Relaxed structures: Fm-3m Ag(110) on Fd-3m ZnAl2O4(110)

4 cells of Ag(110) on 1 of ZnAl2O4(110), with [1-10] along [1-10]; the film is strained by −1.3% and −1.3% in the plane and +1.4% along its normal. The learned potential PET-MAD placed the film on the substrate, for up to three pairs of terminations. DFT then relaxed up to 6 Å on each side of the interface, with the rest of the substrate held and the rest of the film rigid, and the same atoms of each slab alone.

The interface (Ag32Al28O56Zn14), relaxed in r2SCAN+rVV10:
130
Lattice="5.7 0 0 0 8.0611 0 0 0 46.08" pbc="T T F"
O 2.866 4.608 7.04
O 2.851 1.198 7.524
Al 2.853 3.015 7.571
Zn 2.852 5.989 8.349
O 1.526 2.832 8.797
O 4.173 2.827 8.805
O 1.37 7.19 8.794
O 4.332 7.191 8.797
Al 1.566 0.882 8.865
Al 4.135 0.881 8.87
Zn 5.697 3.913 8.93
O 0.002 0.923 9.856
Al 0.001 7.003 9.998
O 2.848 1.16 10.146
Al 2.848 3.041 10.265
O 2.85 4.896 10.302
O 0 5.151 10.304
Zn 0 1.968 11.569
O 1.558 3.135 11.61
O 4.139 3.135 11.61
Al 1.438 5.068 11.577
Al 4.261 5.068 11.577
O 1.243 6.94 11.582
O 4.456 6.94 11.582
Zn 2.85 7.971 11.648
O 2.85 4.924 12.847
O 0 5.153 12.847
Al 2.85 3.023 13.009
Al 0 7.053 13.009
O 0 0.893 13.171
O 2.85 1.122 13.171
Al 1.425 1.008 14.434
Al 4.275 1.008 14.434
O 1.587 2.908 14.434
O 4.113 2.908 14.434
Zn 0 4.03 14.434
Zn 2.85 6.046 14.434
O 1.263 7.168 14.434
O 4.437 7.168 14.434
O 0 0.893 15.697
O 2.85 1.122 15.697
Al 2.85 3.023 15.859
Al 0 7.053 15.859
O 2.85 4.924 16.021
O 0 5.153 16.021
Zn 2.85 0 17.284
Zn 0 2.015 17.284
O 1.587 3.137 17.284
O 4.113 3.137 17.284
Al 1.425 5.038 17.284
Al 4.275 5.038 17.284
O 1.263 6.939 17.284
O 4.437 6.939 17.284
O 2.85 4.924 18.547
O 0 5.153 18.547
Al 2.85 3.023 18.709
Al 0 7.053 18.709
O 0 0.893 18.871
O 2.85 1.122 18.871
Al 1.425 1.008 20.134
Al 4.275 1.008 20.134
O 1.587 2.908 20.134
O 4.113 2.908 20.134
Zn 0 4.03 20.134
Zn 2.85 6.046 20.134
O 1.263 7.168 20.134
O 4.437 7.168 20.134
O 0 0.893 21.397
O 2.85 1.122 21.397
Al 2.85 3.023 21.559
Al 0 7.053 21.559
O 2.85 4.924 21.721
O 0 5.153 21.721
Zn 2.85 7.978 22.913
Zn 0 2.004 22.982
O 1.572 3.144 22.972
O 4.128 3.144 22.972
Al 1.428 5.051 22.986
Al 4.272 5.051 22.986
O 1.245 6.929 22.984
O 4.455 6.929 22.984
O 2.85 4.913 24.253
O 0 5.122 24.289
O 2.85 1.171 24.411
Al 2.85 3.054 24.358
Al 0 6.998 24.528
O 0 0.944 24.657
Al 1.538 0.905 25.666
Al 4.162 0.905 25.664
O 1.339 7.213 25.737
O 4.361 7.213 25.736
O 1.551 2.836 25.817
O 4.15 2.836 25.816
Zn 0 3.955 25.802
Zn 2.85 6.053 25.939
O 2.851 1.097 26.987
Al 2.851 2.963 27.15
O 2.852 4.709 27.309
Ag 1.365 5.222 28.942
Ag 4.342 5.222 28.941
Ag 1.39 1.018 28.994
Ag 4.319 1.019 28.992
Ag 0.004 3.11 30.244
Ag 2.854 3.094 30.205
Ag 0.003 7.124 30.417
Ag 2.854 7.126 30.436
Ag 1.424 1.119 31.839
Ag 4.284 1.119 31.839
Ag 1.424 5.075 31.822
Ag 4.284 5.075 31.822
Ag 0.004 3.102 33.276
Ag 2.854 3.105 33.272
Ag 0.004 7.127 33.307
Ag 2.854 7.126 33.291
Ag 1.429 1.086 34.761
Ag 4.279 1.086 34.761
Ag 1.429 5.117 34.761
Ag 4.279 5.117 34.761
Ag 0.008 3.101 36.209
Ag 2.858 3.101 36.209
Ag 0.008 7.132 36.209
Ag 2.858 7.132 36.209
Ag 1.431 1.086 37.714
Ag 4.281 1.086 37.714
Ag 1.431 5.117 37.714
Ag 4.281 5.117 37.714
Ag 0.004 3.101 39.071
Ag 2.854 3.101 39.071
Ag 0.004 7.131 39.071
Ag 2.854 7.131 39.071

The strained slab of Fm-3m Ag(110) alone (Ag32), relaxed in r2SCAN+rVV10:
32
Lattice="5.7 0 0 0 8.0611 0 0 0 24" pbc="T T F"
Ag 1.43 1.05 6.953
Ag 4.279 1.049 6.953
Ag 1.429 5.084 6.952
Ag 4.278 5.085 6.953
Ag 0.005 3.066 8.31
Ag 2.856 3.067 8.311
Ag 0.007 7.098 8.314
Ag 2.855 7.097 8.317
Ag 1.431 1.053 9.825
Ag 4.281 1.051 9.824
Ag 1.431 5.079 9.824
Ag 4.283 5.08 9.825
Ag 0.005 3.066 11.269
Ag 2.856 3.065 11.269
Ag 0.005 7.096 11.268
Ag 2.855 7.096 11.269
Ag 1.429 1.049 12.737
Ag 4.279 1.049 12.737
Ag 1.429 5.08 12.737
Ag 4.279 5.08 12.737
Ag 0.008 3.064 14.185
Ag 2.858 3.064 14.185
Ag 0.008 7.095 14.185
Ag 2.858 7.095 14.185
Ag 1.431 1.049 15.69
Ag 4.281 1.049 15.69
Ag 1.431 5.08 15.69
Ag 4.281 5.08 15.69
Ag 0.004 3.064 17.048
Ag 2.854 3.064 17.048
Ag 0.004 7.094 17.048
Ag 2.854 7.094 17.048
